Relaxed structures from a DFT study of a free-standing 0.76 nm thick (100) film of Rh (Fm-3m); 4 atomic layers

They can include metastable forms, forms that only their symmetry keeps from distorting, and reference structures, such as a clean host or a free molecule. Many lattices were held, and may come from another functional.

A film (4 Rh atoms), relaxed in PBEsol:
4
Lattice="2.6902 0 0 0 2.6902 0 0 0 20.7" pbc="T T F"
Rh 1.345 1.345 7.596
Rh 0 0 9.401
Rh 1.345 1.345 11.299
Rh 0 0 13.104

A film (4 Rh atoms), relaxed in r2SCAN:
4
Lattice="2.6902 0 0 0 2.6902 0 0 0 20.7" pbc="T T F"
Rh 1.345 1.345 7.559
Rh 0 0 9.391
Rh 1.345 1.345 11.309
Rh 0 0 13.141

A film (4 Rh atoms, net moment 1.6 μB), relaxed in r2SCAN:
4
Lattice="2.6902 0 0 0 2.6902 0 0 0 20.7" pbc="T T F"
Rh 1.345 1.345 7.555
Rh 0 0 9.391
Rh 1.345 1.345 11.309
Rh 0 0 13.145
